Relaxed crystal structures

Pb15NbTe24 (P1), relaxed in r2SCAN+rVV10:
{"group": "P1", "cell": {"a": 11.734, "b": 12.041, "c": 11.669, "alpha": 65.54, "beta": 71.26, "gamma": 65.63}, "sites": [["Nb", "1a", 0.9056, 0.5868, 0.5935], ["Pb", "1a", 0.1007, 0.3924, 0.4113], ["Pb", "1a", 0.1382, 0.3948, 0.854], ["Pb", "1a", 0.8604, 0.6003, 0.1533], ["Pb", "1a", 0.4089, 0.6137, 0.0996], ["Pb", "1a", 0.5807, 0.4019, 0.8876], ["Pb", "1a", 0.6404, 0.3636, 0.3576], ["Pb", "1a", 0.3265, 0.6507, 0.6402], ["Pb", "1a", 0.4016, 0.1103, 0.5974], ["Pb", "1a", 0.6049, 0.8923, 0.388], ["Pb", "1a", 0.6544, 0.908, 0.8311], ["Pb", "1a", 0.3527, 0.0929, 0.1585], ["Pb", "1a", 0.8934, 0.1545, 0.0844], ["Pb", "1a", 0.1039, 0.872, 0.9083], ["Pb", "1a", 0.1413, 0.8813, 0.3517], ["Pb", "1a", 0.8416, 0.1416, 0.6543], ["Te", "1a", 0.7087, 0.4795, 0.0607], ["Te", "1a", 0.2839, 0.524, 0.9389], ["Te", "1a", 0.9007, 0.6719, 0.793], ["Te", "1a", 0.0839, 0.3239, 0.1759], ["Te", "1a", 0.9162, 0.3394, 0.7919], ["Te", "1a", 0.0796, 0.6698, 0.1945], ["Te", "1a", 0.1855, 0.5147, 0.5585], ["Te", "1a", 0.8048, 0.4918, 0.4562], ["Te", "1a", 0.4375, 0.6597, 0.3314], ["Te", "1a", 0.5435, 0.3386, 0.6741], ["Te", "1a", 0.4138, 0.3307, 0.3053], ["Te", "1a", 0.6222, 0.6558, 0.6526], ["Te", "1a", 0.1905, 0, 0.0479], ["Te", "1a", 0.8125, 0.0002, 0.9619], ["Te", "1a", 0.4047, 0.1723, 0.8411], ["Te", "1a", 0.581, 0.8204, 0.1626], ["Te", "1a", 0.4566, 0.8187, 0.8036], ["Te", "1a", 0.5841, 0.1677, 0.1616], ["Te", "1a", 0.6976, 0.0259, 0.5312], ["Te", "1a", 0.3077, -0.0202, 0.463], ["Te", "1a", 0.939, 0.1631, 0.3415], ["Te", "1a", 0.0417, 0.8442, 0.666], ["Te", "1a", 0.9116, 0.8087, 0.3634], ["Te", "1a", 0.0946, 0.1544, 0.6752]]}

Pb15OsTe24 (P1), relaxed in r2SCAN+rVV10:
{"group": "P1", "cell": {"a": 11.74, "b": 11.657, "c": 11.746, "alpha": 65.85, "beta": 73.64, "gamma": 66.79}, "sites": [["Os", "1a", 0.9335, 0.5663, 0.5722], ["Pb", "1a", 0.1438, 0.389, 0.4054], ["Pb", "1a", 0.1551, 0.3668, 0.8537], ["Pb", "1a", 0.8496, 0.6394, 0.1464], ["Pb", "1a", 0.4021, 0.6104, 0.1107], ["Pb", "1a", 0.5728, 0.4314, 0.8767], ["Pb", "1a", 0.6332, 0.3674, 0.3487], ["Pb", "1a", 0.3248, 0.6844, 0.6533], ["Pb", "1a", 0.4051, 0.1116, 0.6001], ["Pb", "1a", 0.6121, 0.9196, 0.3694], ["Pb", "1a", 0.658, 0.8602, 0.8342], ["Pb", "1a", 0.3464, 0.1406, 0.1474], ["Pb", "1a", 0.8969, 0.2172, 0.0732], ["Pb", "1a", 0.1384, 0.8825, 0.9049], ["Pb", "1a", 0.1449, 0.8874, 0.3549], ["Pb", "1a", 0.8282, 0.1575, 0.6488], ["Te", "1a", 0.7077, 0.5073, 0.0603], ["Te", "1a", 0.2793, 0.5103, 0.9409], ["Te", "1a", 0.9209, 0.6511, 0.7542], ["Te", "1a", 0.0608, 0.3398, 0.1752], ["Te", "1a", 0.9214, 0.3402, 0.7614], ["Te", "1a", 0.0932, 0.6724, 0.1937], ["Te", "1a", 0.1859, 0.5084, 0.5649], ["Te", "1a", 0.8319, 0.4873, 0.4465], ["Te", "1a", 0.4296, 0.6566, 0.3434], ["Te", "1a", 0.5425, 0.3417, 0.6781], ["Te", "1a", 0.4463, 0.3118, 0.2633], ["Te", "1a", 0.6701, 0.6441, 0.5905], ["Te", "1a", 0.1935, 0.0172, 0.0574], ["Te", "1a", 0.8198, -0.027, 0.9353], ["Te", "1a", 0.4273, 0.1533, 0.8421], ["Te", "1a", 0.5601, 0.8276, 0.1744], ["Te", "1a", 0.4265, 0.8163, 0.7816], ["Te", "1a", 0.6555, 0.1427, 0.0791], ["Te", "1a", 0.7001, 0.0171, 0.5504], ["Te", "1a", 0.3161, -0.0042, 0.4408], ["Te", "1a", 0.9296, 0.1659, 0.3466], ["Te", "1a", 0.0419, 0.845, 0.6672], ["Te", "1a", 0.9267, 0.7856, 0.3775], ["Te", "1a", 0.1051, 0.1453, 0.6648]]}

Pb15CoTe24 (P1), relaxed in r2SCAN+rVV10:
{"group": "P1", "cell": {"a": 11.842, "b": 12.05, "c": 11.74, "alpha": 65.17, "beta": 69.14, "gamma": 65.48}, "sites": [["Co", "1a", 1.0025, 0.5679, 0.6002], ["Pb", "1a", 0.0508, 0.4167, 0.4041], ["Pb", "1a", 0.1573, 0.3719, 0.8634], ["Pb", "1a", 0.8496, 0.6134, 0.1287], ["Pb", "1a", 0.3986, 0.5967, 0.1084], ["Pb", "1a", 0.586, 0.3954, 0.8939], ["Pb", "1a", 0.6239, 0.3864, 0.3545], ["Pb", "1a", 0.3671, 0.6344, 0.6389], ["Pb", "1a", 0.3927, 0.1246, 0.6037], ["Pb", "1a", 0.6271, 0.86, 0.3997], ["Pb", "1a", 0.6462, 0.891, 0.8413], ["Pb", "1a", 0.3615, 0.1023, 0.1706], ["Pb", "1a", 0.8848, 0.1857, 0.0579], ["Pb", "1a", 0.1001, 0.8901, 0.9067], ["Pb", "1a", 0.133, 0.9098, 0.3423], ["Pb", "1a", 0.8517, 0.0952, 0.6642], ["Te", "1a", 0.707, 0.4901, 0.0573], ["Te", "1a", 0.2874, 0.5115, 0.9373], ["Te", "1a", 0.9301, 0.6627, 0.7857], ["Te", "1a", 0.0594, 0.3243, 0.1901], ["Te", "1a", 0.9176, 0.3679, 0.7525], ["Te", "1a", 0.0888, 0.6691, 0.1827], ["Te", "1a", 0.2436, 0.4696, 0.5653], ["Te", "1a", 0.7602, 0.5293, 0.4214], ["Te", "1a", 0.4021, 0.6752, 0.3275], ["Te", "1a", 0.584, 0.3326, 0.6677], ["Te", "1a", 0.3959, 0.3213, 0.3165], ["Te", "1a", 0.6005, 0.669, 0.6922], ["Te", "1a", 0.1753, 0.0289, 0.0303], ["Te", "1a", 0.8108, 0, 0.9692], ["Te", "1a", 0.442, 0.1671, 0.8447], ["Te", "1a", 0.5569, 0.8322, 0.1585], ["Te", "1a", 0.4222, 0.8337, 0.8321], ["Te", "1a", 0.5873, 0.159, 0.1773], ["Te", "1a", 0.6861, 0.0113, 0.5367], ["Te", "1a", 0.3277, -0.0303, 0.4725], ["Te", "1a", 0.8961, 0.1702, 0.3436], ["Te", "1a", 0.0771, 0.8288, 0.6563], ["Te", "1a", 0.9478, 0.7642, 0.3921], ["Te", "1a", 0.0817, 0.1651, 0.6523]]}

Pb15NbTe24 (P1), relaxed in r2SCAN+rVV10:
{"group": "P1", "cell": {"a": 11.767, "b": 11.87, "c": 11.779, "alpha": 65.42, "beta": 72.86, "gamma": 65.98}, "sites": [["Nb", "1a", 0.9207, 0.5805, 0.5877], ["Pb", "1a", 0.1457, 0.3902, 0.3947], ["Pb", "1a", 0.1408, 0.3907, 0.8501], ["Pb", "1a", 0.8517, 0.6252, 0.1427], ["Pb", "1a", 0.3991, 0.6123, 0.1147], ["Pb", "1a", 0.5726, 0.4297, 0.8802], ["Pb", "1a", 0.6272, 0.3615, 0.3626], ["Pb", "1a", 0.3156, 0.674, 0.6521], ["Pb", "1a", 0.4016, 0.1076, 0.5992], ["Pb", "1a", 0.6025, 0.921, 0.3685], ["Pb", "1a", 0.6401, 0.8818, 0.8381], ["Pb", "1a", 0.3449, 0.1315, 0.144], ["Pb", "1a", 0.894, 0.1999, 0.0867], ["Pb", "1a", 0.1399, 0.8824, 0.8923], ["Pb", "1a", 0.1457, 0.8859, 0.3581], ["Pb", "1a", 0.8325, 0.1466, 0.6494], ["Te", "1a", 0.7085, 0.4876, 0.0757], ["Te", "1a", 0.2792, 0.5157, 0.9422], ["Te", "1a", 0.8981, 0.6594, 0.7788], ["Te", "1a", 0.0701, 0.3346, 0.1783], ["Te", "1a", 0.9152, 0.3467, 0.7789], ["Te", "1a", 0.0883, 0.6745, 0.1945], ["Te", "1a", 0.1876, 0.5184, 0.5611], ["Te", "1a", 0.8231, 0.4868, 0.4422], ["Te", "1a", 0.4341, 0.6559, 0.3421], ["Te", "1a", 0.5429, 0.3411, 0.6826], ["Te", "1a", 0.4333, 0.3198, 0.2706], ["Te", "1a", 0.6485, 0.6492, 0.5864], ["Te", "1a", 0.2025, 0.0061, 0.068], ["Te", "1a", 0.8193, -0.0247, 0.9413], ["Te", "1a", 0.4156, 0.1636, 0.836], ["Te", "1a", 0.5714, 0.819, 0.1761], ["Te", "1a", 0.441, 0.8124, 0.7728], ["Te", "1a", 0.6529, 0.1438, 0.0811], ["Te", "1a", 0.6983, 0.0204, 0.5503], ["Te", "1a", 0.3107, -0.004, 0.4355], ["Te", "1a", 0.9366, 0.1655, 0.3495], ["Te", "1a", 0.0426, 0.8498, 0.6881], ["Te", "1a", 0.9163, 0.8038, 0.365], ["Te", "1a", 0.0952, 0.1544, 0.6716]]}

AgPb15Te24 (P1), relaxed in r2SCAN+rVV10:
{"group": "P1", "cell": {"a": 11.756, "b": 12.132, "c": 11.681, "alpha": 64.6, "beta": 70.11, "gamma": 64.99}, "sites": [["Ag", "1a", 0.9151, 0.6129, 0.6033], ["Pb", "1a", 0.088, 0.4045, 0.4133], ["Pb", "1a", 0.141, 0.4247, 0.8367], ["Pb", "1a", 0.855, 0.591, 0.1547], ["Pb", "1a", 0.4, 0.6314, 0.0939], ["Pb", "1a", 0.5977, 0.3939, 0.8881], ["Pb", "1a", 0.6496, 0.3586, 0.3579], ["Pb", "1a", 0.3583, 0.6587, 0.6345], ["Pb", "1a", 0.3975, 0.1154, 0.596], ["Pb", "1a", 0.6025, 0.9016, 0.3913], ["Pb", "1a", 0.6448, 0.9215, 0.8306], ["Pb", "1a", 0.3516, 0.0876, 0.1613], ["Pb", "1a", 0.9043, 0.1136, 0.1027], ["Pb", "1a", 0.0991, 0.879, 0.8984], ["Pb", "1a", 0.1504, 0.8576, 0.3624], ["Pb", "1a", 0.8479, 0.1496, 0.6405], ["Te", "1a", 0.6991, 0.4897, 0.0514], ["Te", "1a", 0.3014, 0.529, 0.9414], ["Te", "1a", 0.8935, 0.6845, 0.8232], ["Te", "1a", 0.0994, 0.3267, 0.1695], ["Te", "1a", 0.9316, 0.3321, 0.8256], ["Te", "1a", 0.0648, 0.6749, 0.1883], ["Te", "1a", 0.1932, 0.5259, 0.5379], ["Te", "1a", 0.7904, 0.48, 0.4632], ["Te", "1a", 0.4495, 0.6625, 0.3319], ["Te", "1a", 0.5406, 0.3415, 0.6706], ["Te", "1a", 0.4001, 0.3449, 0.3165], ["Te", "1a", 0.6262, 0.6588, 0.6524], ["Te", "1a", 0.2008, -0.0201, 0.0538], ["Te", "1a", 0.8037, 0.0139, 0.9512], ["Te", "1a", 0.3925, 0.1818, 0.8395], ["Te", "1a", 0.5957, 0.8242, 0.1631], ["Te", "1a", 0.4535, 0.8237, 0.8015], ["Te", "1a", 0.5619, 0.1831, 0.1703], ["Te", "1a", 0.6988, 0.0305, 0.5275], ["Te", "1a", 0.3027, -0.0196, 0.4679], ["Te", "1a", 0.9537, 0.1644, 0.3312], ["Te", "1a", 0.0429, 0.8452, 0.6676], ["Te", "1a", 0.9069, 0.8233, 0.3479], ["Te", "1a", 0.0899, 0.166, 0.6849]]}

Pb15RhTe24 (P1), relaxed in r2SCAN+rVV10:
{"group": "P1", "cell": {"a": 11.606, "b": 11.708, "c": 11.721, "alpha": 65.48, "beta": 75.85, "gamma": 67.48}, "sites": [["Rh", "1a", 0.9167, 0.5724, 0.5949], ["Pb", "1a", 0.1145, 0.3514, 0.4124], ["Pb", "1a", 0.1783, 0.3563, 0.8442], ["Pb", "1a", 0.8542, 0.6182, 0.1667], ["Pb", "1a", 0.4008, 0.6226, 0.0993], ["Pb", "1a", 0.5967, 0.3943, 0.8891], ["Pb", "1a", 0.6468, 0.3755, 0.3529], ["Pb", "1a", 0.3493, 0.6909, 0.6672], ["Pb", "1a", 0.4041, 0.1165, 0.6038], ["Pb", "1a", 0.6032, 0.8825, 0.3963], ["Pb", "1a", 0.6607, 0.8105, 0.8279], ["Pb", "1a", 0.35, 0.1207, 0.1446], ["Pb", "1a", 0.8955, 0.1718, 0.0842], ["Pb", "1a", 0.0875, 0.8698, 0.938], ["Pb", "1a", 0.1496, 0.8718, 0.3637], ["Pb", "1a", 0.8248, 0.1293, 0.6782], ["Te", "1a", 0.6903, 0.5048, 0.0561], ["Te", "1a", 0.3042, 0.5008, 0.9408], ["Te", "1a", 0.9488, 0.644, 0.7688], ["Te", "1a", 0.0499, 0.335, 0.1621], ["Te", "1a", 0.9178, 0.3438, 0.7805], ["Te", "1a", 0.0813, 0.6582, 0.2235], ["Te", "1a", 0.1772, 0.4946, 0.558], ["Te", "1a", 0.8317, 0.4811, 0.4572], ["Te", "1a", 0.4392, 0.6595, 0.3432], ["Te", "1a", 0.5473, 0.3511, 0.6593], ["Te", "1a", 0.4243, 0.3326, 0.299], ["Te", "1a", 0.6672, 0.6505, 0.6727], ["Te", "1a", 0.1741, 0.0051, 0.0674], ["Te", "1a", 0.7987, 0.0004, 0.9737], ["Te", "1a", 0.4551, 0.1521, 0.8338], ["Te", "1a", 0.5575, 0.8354, 0.1605], ["Te", "1a", 0.3805, 0.8487, 0.8034], ["Te", "1a", 0.594, 0.1635, 0.1754], ["Te", "1a", 0.6962, 0.0114, 0.5465], ["Te", "1a", 0.3092, 0.0058, 0.4348], ["Te", "1a", 0.9335, 0.1566, 0.349], ["Te", "1a", 0.0556, 0.8435, 0.6662], ["Te", "1a", 0.9123, 0.7854, 0.3918], ["Te", "1a", 0.0905, 0.1431, 0.7004]]}

Pb15AuTe24 (P1), relaxed in r2SCAN+rVV10:
{"group": "P1", "cell": {"a": 11.69, "b": 12.124, "c": 11.82, "alpha": 64.97, "beta": 69.56, "gamma": 65.22}, "sites": [["Au", "1a", 0.7199, 0.8593, 0.7234], ["Pb", "1a", 0.0859, 0.391, 0.3956], ["Pb", "1a", 0.1773, 0.3416, 0.8621], ["Pb", "1a", 0.8496, 0.6489, 0.1357], ["Pb", "1a", 0.4171, 0.6085, 0.0944], ["Pb", "1a", 0.5945, 0.3969, 0.8954], ["Pb", "1a", 0.6481, 0.3874, 0.3518], ["Pb", "1a", 0.3585, 0.602, 0.6471], ["Pb", "1a", 0.381, 0.1287, 0.6013], ["Pb", "1a", 0.602, 0.8725, 0.3857], ["Pb", "1a", 0.9142, 0.5892, 0.6122], ["Pb", "1a", 0.3504, 0.1106, 0.1536], ["Pb", "1a", 0.8955, 0.1148, 0.1144], ["Pb", "1a", 0.1281, 0.8746, 0.9004], ["Pb", "1a", 0.1424, 0.9008, 0.3505], ["Pb", "1a", 0.8366, 0.0563, 0.6979], ["Te", "1a", 0.7166, 0.4884, 0.0555], ["Te", "1a", 0.2863, 0.5043, 0.9398], ["Te", "1a", 0.9096, 0.6753, 0.8305], ["Te", "1a", 0.0689, 0.3362, 0.1725], ["Te", "1a", 0.911, 0.3175, 0.8284], ["Te", "1a", 0.0933, 0.6669, 0.1957], ["Te", "1a", 0.2205, 0.4703, 0.5666], ["Te", "1a", 0.7826, 0.5211, 0.436], ["Te", "1a", 0.4171, 0.6712, 0.3227], ["Te", "1a", 0.5954, 0.3222, 0.6719], ["Te", "1a", 0.4112, 0.3311, 0.309], ["Te", "1a", 0.5893, 0.6723, 0.6754], ["Te", "1a", 0.1922, 0.0119, 0.0408], ["Te", "1a", 0.8254, -0.0353, 0.9873], ["Te", "1a", 0.456, 0.153, 0.8342], ["Te", "1a", 0.5586, 0.834, 0.1472], ["Te", "1a", 0.4573, 0.8355, 0.8222], ["Te", "1a", 0.5798, 0.1679, 0.1663], ["Te", "1a", 0.6771, 0.0325, 0.5006], ["Te", "1a", 0.3055, -0.0059, 0.4558], ["Te", "1a", 0.9247, 0.1739, 0.3502], ["Te", "1a", 0.0842, 0.8156, 0.6652], ["Te", "1a", 0.9188, 0.8286, 0.3402], ["Te", "1a", 0.0609, 0.1584, 0.679]]}

Pb15TaTe24 (P1), relaxed in r2SCAN+rVV10:
{"group": "P1", "cell": {"a": 11.762, "b": 11.912, "c": 11.786, "alpha": 65.28, "beta": 72.78, "gamma": 65.83}, "sites": [["Ta", "1a", 0.9196, 0.5789, 0.5881], ["Pb", "1a", 0.1444, 0.3901, 0.3966], ["Pb", "1a", 0.1382, 0.3934, 0.8533], ["Pb", "1a", 0.8519, 0.6255, 0.146], ["Pb", "1a", 0.3986, 0.6128, 0.1183], ["Pb", "1a", 0.572, 0.4281, 0.8846], ["Pb", "1a", 0.626, 0.3619, 0.3666], ["Pb", "1a", 0.3112, 0.6744, 0.6572], ["Pb", "1a", 0.402, 0.1076, 0.6011], ["Pb", "1a", 0.6011, 0.9211, 0.372], ["Pb", "1a", 0.6395, 0.8834, 0.84], ["Pb", "1a", 0.3442, 0.1304, 0.1464], ["Pb", "1a", 0.894, 0.2029, 0.089], ["Pb", "1a", 0.1382, 0.8823, 0.8945], ["Pb", "1a", 0.145, 0.8861, 0.3625], ["Pb", "1a", 0.8329, 0.1443, 0.6533], ["Te", "1a", 0.7071, 0.4885, 0.0801], ["Te", "1a", 0.2788, 0.5153, 0.9467], ["Te", "1a", 0.8896, 0.6564, 0.7789], ["Te", "1a", 0.0693, 0.334, 0.1809], ["Te", "1a", 0.918, 0.3444, 0.7785], ["Te", "1a", 0.088, 0.6747, 0.1973], ["Te", "1a", 0.1833, 0.5197, 0.5633], ["Te", "1a", 0.8236, 0.4879, 0.446], ["Te", "1a", 0.4335, 0.6569, 0.3455], ["Te", "1a", 0.5422, 0.3411, 0.6863], ["Te", "1a", 0.4336, 0.32, 0.2744], ["Te", "1a", 0.6467, 0.6502, 0.5916], ["Te", "1a", 0.2023, 0.0049, 0.0726], ["Te", "1a", 0.8207, -0.0251, 0.9456], ["Te", "1a", 0.413, 0.1653, 0.8379], ["Te", "1a", 0.5712, 0.8192, 0.1798], ["Te", "1a", 0.4445, 0.8111, 0.775], ["Te", "1a", 0.6543, 0.1432, 0.0862], ["Te", "1a", 0.6986, 0.0213, 0.5526], ["Te", "1a", 0.3091, -0.0035, 0.4383], ["Te", "1a", 0.9351, 0.1657, 0.3526], ["Te", "1a", 0.0401, 0.8476, 0.6958], ["Te", "1a", 0.9146, 0.8017, 0.3704], ["Te", "1a", 0.0964, 0.1531, 0.6712]]}

Pb15TaTe24 (P1), relaxed in r2SCANh:
{"group": "P1", "cell": {"a": 12.317, "b": 12.378, "c": 10.912, "alpha": 70.32, "beta": 73.05, "gamma": 71.1}, "sites": [["Ta", "1a", 0.8987, 0.6119, 0.6106], ["Pb", "1a", 0.1262, 0.3328, 0.4602], ["Pb", "1a", 0.1537, 0.3505, 0.85], ["Pb", "1a", 0.8561, 0.5739, 0.1127], ["Pb", "1a", 0.3029, 0.64, 0.092], ["Pb", "1a", 0.6029, 0.4018, 1.0166], ["Pb", "1a", 0.4914, 0.3519, 0.459], ["Pb", "1a", 0.2919, 0.6727, 0.6893], ["Pb", "1a", 0.3241, -0.0054, 0.691], ["Pb", "1a", 0.6422, 0.8833, 0.353], ["Pb", "1a", 0.6067, 0.9262, 0.8328], ["Pb", "1a", 0.3476, 0.164, 0.1317], ["Pb", "1a", 0.8367, 0.1182, 0.2789], ["Pb", "1a", 0.0291, 0.9679, 1.0043], ["Pb", "1a", 0.2145, 0.8612, 0.3496], ["Pb", "1a", 0.7969, 0.2388, 0.6124], ["Te", "1a", 0.714, 0.3781, 0.2544], ["Te", "1a", 0.1604, 0.5523, 0.9475], ["Te", "1a", 0.8359, 0.7269, 0.803], ["Te", "1a", 0.0823, 0.308, 0.1814], ["Te", "1a", 0.8736, 0.4274, 0.8416], ["Te", "1a", 0.0291, 0.709, 0.1835], ["Te", "1a", 0.1435, 0.5278, 0.5698], ["Te", "1a", 0.8765, 0.4786, 0.4541], ["Te", "1a", 0.4335, 0.6432, 0.3121], ["Te", "1a", 0.5374, 0.3989, 0.727], ["Te", "1a", 0.3712, 0.3728, 0.23], ["Te", "1a", 0.6576, 0.652, 0.5911], ["Te", "1a", 0.2725, -0.0365, 0.0539], ["Te", "1a", 0.7761, 0, 0.926], ["Te", "1a", 0.4229, 0.2174, 0.8171], ["Te", "1a", 0.6063, 0.7597, 0.1596], ["Te", "1a", 0.4756, 0.7335, 0.7933], ["Te", "1a", 0.6369, 0.1323, 0.1004], ["Te", "1a", 0.6446, 0.0766, 0.5234], ["Te", "1a", 0.3788, -0.0341, 0.4166], ["Te", "1a", 1.0292, 0.121, 0.407], ["Te", "1a", 0.1128, 0.907, 0.7397], ["Te", "1a", 0.9279, 0.806, 0.4017], ["Te", "1a", -0.0114, 0.2196, 0.763]]}

Pb15IrTe24 (P1), relaxed in r2SCAN+rVV10:
{"group": "P1", "cell": {"a": 11.617, "b": 11.705, "c": 11.724, "alpha": 65.49, "beta": 75.86, "gamma": 67.55}, "sites": [["Ir", "1a", 0.9165, 0.5727, 0.598], ["Pb", "1a", 0.1205, 0.3486, 0.411], ["Pb", "1a", 0.1796, 0.355, 0.8455], ["Pb", "1a", 0.8576, 0.6178, 0.1698], ["Pb", "1a", 0.4015, 0.6221, 0.0996], ["Pb", "1a", 0.5976, 0.3953, 0.8888], ["Pb", "1a", 0.6476, 0.3786, 0.3519], ["Pb", "1a", 0.3479, 0.6911, 0.6685], ["Pb", "1a", 0.4062, 0.1148, 0.6045], ["Pb", "1a", 0.6034, 0.8835, 0.396], ["Pb", "1a", 0.6606, 0.8105, 0.8287], ["Pb", "1a", 0.3519, 0.1203, 0.1444], ["Pb", "1a", 0.8962, 0.1737, 0.0866], ["Pb", "1a", 0.0881, 0.8709, 0.9396], ["Pb", "1a", 0.15, 0.8721, 0.3644], ["Pb", "1a", 0.8264, 0.1302, 0.6792], ["Te", "1a", 0.6911, 0.506, 0.0555], ["Te", "1a", 0.3053, 0.5, 0.9414], ["Te", "1a", 0.9489, 0.6436, 0.772], ["Te", "1a", 0.05, 0.3351, 0.1631], ["Te", "1a", 0.9183, 0.343, 0.7825], ["Te", "1a", 0.083, 0.6592, 0.2257], ["Te", "1a", 0.175, 0.4945, 0.5597], ["Te", "1a", 0.8388, 0.4773, 0.4604], ["Te", "1a", 0.4397, 0.6608, 0.3428], ["Te", "1a", 0.5487, 0.3518, 0.6587], ["Te", "1a", 0.4282, 0.3315, 0.2991], ["Te", "1a", 0.6677, 0.6518, 0.6721], ["Te", "1a", 0.1745, 0.0067, 0.0684], ["Te", "1a", 0.799, 0.0013, 0.9748], ["Te", "1a", 0.4557, 0.1533, 0.8332], ["Te", "1a", 0.5591, 0.8357, 0.1604], ["Te", "1a", 0.38, 0.8488, 0.8046], ["Te", "1a", 0.5968, 0.163, 0.1741], ["Te", "1a", 0.6981, 0.0107, 0.5469], ["Te", "1a", 0.3101, 0.0061, 0.4345], ["Te", "1a", 0.9335, 0.1569, 0.3515], ["Te", "1a", 0.056, 0.8434, 0.6674], ["Te", "1a", 0.9113, 0.7858, 0.3964], ["Te", "1a", 0.0919, 0.1435, 0.701]]}

Pb15RuTe24 (P1), relaxed in r2SCAN+rVV10:
{"group": "P1", "cell": {"a": 11.738, "b": 11.656, "c": 11.756, "alpha": 65.78, "beta": 73.45, "gamma": 66.62}, "sites": [["Ru", "1a", 0.9282, 0.5698, 0.5757], ["Pb", "1a", 0.1467, 0.3868, 0.4014], ["Pb", "1a", 0.1523, 0.3705, 0.8509], ["Pb", "1a", 0.8503, 0.6346, 0.1467], ["Pb", "1a", 0.3998, 0.6104, 0.1112], ["Pb", "1a", 0.5722, 0.4298, 0.8761], ["Pb", "1a", 0.6313, 0.3652, 0.3502], ["Pb", "1a", 0.3248, 0.6834, 0.6514], ["Pb", "1a", 0.4039, 0.1102, 0.6008], ["Pb", "1a", 0.6095, 0.9197, 0.3698], ["Pb", "1a", 0.6557, 0.8609, 0.8355], ["Pb", "1a", 0.3468, 0.1368, 0.1467], ["Pb", "1a", 0.8967, 0.2141, 0.0728], ["Pb", "1a", 0.1394, 0.8803, 0.9039], ["Pb", "1a", 0.1432, 0.8857, 0.3553], ["Pb", "1a", 0.828, 0.158, 0.6459], ["Te", "1a", 0.7057, 0.5042, 0.0611], ["Te", "1a", 0.2776, 0.5116, 0.9399], ["Te", "1a", 0.9191, 0.6527, 0.7563], ["Te", "1a", 0.0619, 0.3388, 0.1724], ["Te", "1a", 0.9175, 0.3421, 0.7641], ["Te", "1a", 0.0886, 0.6737, 0.1965], ["Te", "1a", 0.1826, 0.5099, 0.5625], ["Te", "1a", 0.8324, 0.485, 0.4455], ["Te", "1a", 0.4287, 0.6549, 0.3437], ["Te", "1a", 0.5409, 0.3412, 0.6776], ["Te", "1a", 0.4412, 0.3128, 0.2645], ["Te", "1a", 0.6674, 0.6422, 0.5878], ["Te", "1a", 0.1945, 0.0138, 0.058], ["Te", "1a", 0.8203, -0.0284, 0.9333], ["Te", "1a", 0.4252, 0.153, 0.8416], ["Te", "1a", 0.5603, 0.8254, 0.1759], ["Te", "1a", 0.428, 0.8143, 0.7794], ["Te", "1a", 0.6569, 0.139, 0.0766], ["Te", "1a", 0.6992, 0.0165, 0.5508], ["Te", "1a", 0.3122, -0.0037, 0.4408], ["Te", "1a", 0.9301, 0.166, 0.3456], ["Te", "1a", 0.0409, 0.8455, 0.6683], ["Te", "1a", 0.9218, 0.7883, 0.3796], ["Te", "1a", 0.1021, 0.1474, 0.6672]]}
